Relaxed structures: Imma BaAg2(011) on P-6m2 LiPd(10-10)

4 cells of BaAg2(011) on 10 of LiPd(10-10), with [31-1] along [1-211]; the film is strained by +1.3% and −1.7% in the plane and +0.3% along its normal. The learned potential PET-MAD placed the film on the substrate, for up to three pairs of terminations. DFT then relaxed up to 6 Å on each side of the interface, with the rest of the substrate held and the rest of the film rigid, and the same atoms of each slab alone.

The interface (32 Ag, 16 Ba, 50 Li and 50 Pd atoms), relaxed in r2SCAN+rVV10:
148
Lattice="-8.2807 4.1274 0 -2.7602 -12.3823 0 0 0 35.84" pbc="T T F"
Li -8.288 -8.258 6.996
Li -5.528 -8.258 6.996
Li -2.768 -8.258 6.996
Li -8.288 -4.13 6.996
Li -5.528 -4.13 6.996
Li -2.768 -4.13 6.996
Li -8.288 -0.003 6.996
Li -5.528 -0.003 6.996
Li -2.768 -0.003 6.996
Li -0.007 -0.003 6.996
Pd -4.147 -10.321 7.952
Pd -9.668 -6.194 7.952
Pd -6.907 -6.194 7.952
Pd -4.147 -6.194 7.952
Pd -1.387 -6.194 7.952
Pd -6.907 -2.067 7.952
Pd -4.147 -2.067 7.952
Pd -1.387 -2.067 7.952
Pd -6.907 2.061 7.952
Pd -4.147 2.061 7.952
Li -9.657 -8.256 9.473
Li -6.896 -8.256 9.473
Li -4.136 -8.256 9.473
Li -9.657 -4.128 9.473
Li -6.896 -4.128 9.473
Li -4.136 -4.128 9.473
Li -1.376 -4.128 9.473
Li -6.896 -0.001 9.473
Li -4.136 -0.001 9.473
Li -1.376 -0.001 9.473
Pd -5.521 -10.32 10.311
Pd -2.761 -10.32 10.311
Pd -8.281 -6.192 10.311
Pd -5.521 -6.192 10.311
Pd -2.761 -6.192 10.311
Pd -8.281 -2.065 10.311
Pd -5.521 -2.065 10.311
Pd -2.761 -2.065 10.311
Pd -8.281 2.063 10.311
Pd -5.521 2.063 10.311
Li -8.281 -8.255 11.883
Li -5.52 -8.255 11.883
Li -2.76 -8.255 11.883
Li -8.281 -4.127 11.883
Li -5.52 -4.127 11.883
Li -2.76 -4.127 11.883
Li -8.281 0 11.883
Li -5.52 0 11.883
Li -2.76 0 11.883
Li 0 0 11.883
Pd -6.88 -10.323 12.681
Pd -4.136 -10.316 12.709
Pd -9.662 -6.195 12.689
Pd -6.89 -6.182 12.68
Pd -4.135 -6.198 12.702
Pd -9.66 -2.066 12.699
Pd -6.904 -2.058 12.722
Pd -4.161 -2.062 12.703
Pd -1.399 -2.057 12.684
Pd -6.899 2.06 12.672
Li -6.85 -8.238 14.242
Li -9.694 -8.261 14.304
Li -4.13 -8.253 14.333
Li -9.684 -4.125 14.279
Li -6.879 -4.107 14.298
Li -4.174 -4.126 14.286
Li -1.382 -4.136 14.289
Li -4.157 -0.016 14.304
Li -1.378 0.011 14.339
Li -6.898 -0.01 14.351
Pd -8.263 -6.183 15.019
Pd -8.299 2.035 14.998
Pd -5.476 2.059 14.997
Pd -5.519 -10.308 15.093
Pd -2.745 -10.293 15.076
Pd -5.511 -6.153 15.071
Pd -2.762 -6.22 15.081
Pd -8.302 -2.051 15.091
Pd -5.539 -2.083 15.147
Pd -2.798 -2.068 15.055
Li -8.207 -8.271 16.53
Li -8.294 -4.124 16.547
Li -2.813 -4.146 16.556
Li -5.504 -8.273 16.742
Li -2.83 0.004 16.726
Li -2.751 -8.31 16.919
Li -5.558 -4.083 16.946
Li -8.32 -0.038 16.854
Li -5.565 -0.013 16.852
Li -8.285 4.077 16.903
Pd -6.87 2.095 17.236
Pd -1.379 -2.134 17.336
Pd -4.102 -10.457 17.44
Pd -9.609 -6.301 17.39
Pd -6.887 -6.232 17.395
Pd -4.154 -6.196 17.443
Pd -1.422 -6.2 17.475
Pd -6.995 -2.051 17.496
Pd -4.173 2.069 17.504
Pd -4.156 -1.954 17.555
Ag -8.078 -8.049 19.088
Ag -1.849 -0.338 19.212
Ag -4.471 0.141 19.54
Ag -2.836 -7.014 19.678
Ba -8.363 -4.557 19.668
Ba -3.131 -3.732 19.686
Ag -10.649 -7.154 19.767
Ag -5.558 -6.207 19.823
Ba -5.166 -9.396 19.915
Ag -5.898 -2.16 19.895
Ag -8.599 -1.35 19.922
Ba -7.326 1.761 19.913
Ag -5.857 -4.367 21.911
Ag -2.491 -9.569 21.991
Ag -4.597 1.587 22.006
Ag -1.011 -3.744 22.166
Ba -7.943 -7.419 22.691
Ba -1.707 -0.228 22.699
Ba -3.137 -6.391 22.92
Ba -6.474 -1.217 22.965
Ag -8.492 -4.055 23.098
Ag -3.633 -3.048 23.106
Ag -5.101 -9.302 23.207
Ag -7.141 2.095 23.205
Ba -2.481 -9.548 25.436
Ba -5.931 -4.389 25.436
Ba -1.101 -3.357 25.436
Ba -4.551 1.803 25.436
Ag -5.319 -7.764 25.556
Ag -8.769 -2.604 25.556
Ag -3.939 -1.573 25.556
Ag -7.389 3.587 25.556
Ag -7.939 -7.253 26.54
Ag -3.108 -6.221 26.54
Ag -6.558 -1.062 26.54
Ag -1.728 -0.03 26.54
Ag -4.923 -9.923 27.844
Ag -8.374 -4.763 27.844
Ag -3.543 -3.732 27.844
Ag -6.993 1.428 27.844
Ag -7.559 -9.357 28.466
Ag -2.729 -8.325 28.466
Ag -6.179 -3.166 28.466
Ag -1.349 -2.134 28.466
Ba -10.397 -7.623 28.907
Ba -5.566 -6.591 28.907
Ba -9.017 -1.431 28.907
Ba -4.186 -0.4 28.907

The strained slab of Imma BaAg2(011) alone (32 Ag and 16 Ba atoms), relaxed in r2SCAN+rVV10:
48
Lattice="-8.2807 4.1274 0 -2.7602 -12.3823 0 0 0 22.4" pbc="T T F"
Ba -4.843 -10.282 6.577
Ba -8.293 -5.123 6.577
Ba -3.463 -4.091 6.577
Ba -6.913 1.068 6.577
Ag -7.691 -8.551 6.969
Ag -2.86 -7.519 6.969
Ag -6.311 -2.359 6.969
Ag -1.48 -1.328 6.969
Ag -10.329 -7.972 7.612
Ag -5.498 -6.941 7.612
Ag -8.949 -1.781 7.612
Ag -4.118 -0.749 7.612
Ag -2.469 -9.606 8.909
Ag -5.92 -4.447 8.909
Ag -1.089 -3.415 8.909
Ag -4.54 1.744 8.909
Ag -5.098 -9.074 9.899
Ag -8.548 -3.915 9.899
Ag -3.718 -2.883 9.899
Ag -7.168 2.276 9.899
Ba -7.939 -7.319 10.01
Ba -3.108 -6.288 10.01
Ba -6.559 -1.128 10.01
Ba -1.728 -0.096 10.01
Ba -2.512 -9.505 12.369
Ba -5.962 -4.346 12.369
Ba -1.132 -3.314 12.369
Ba -4.582 1.845 12.369
Ag -5.35 -7.722 12.49
Ag -8.8 -2.562 12.49
Ag -3.97 -1.53 12.49
Ag -7.42 3.629 12.49
Ag -7.969 -7.21 13.474
Ag -3.139 -6.179 13.474
Ag -6.589 -1.019 13.474
Ag -1.759 0.013 13.474
Ag -4.954 -9.88 14.777
Ag -8.404 -4.721 14.777
Ag -3.574 -3.689 14.777
Ag -7.024 1.47 14.777
Ag -7.59 -9.315 15.399
Ag -2.76 -8.283 15.399
Ag -6.21 -3.124 15.399
Ag -1.379 -2.092 15.399
Ba -10.428 -7.58 15.841
Ba -5.597 -6.548 15.841
Ba -9.047 -1.389 15.841
Ba -4.217 -0.357 15.841
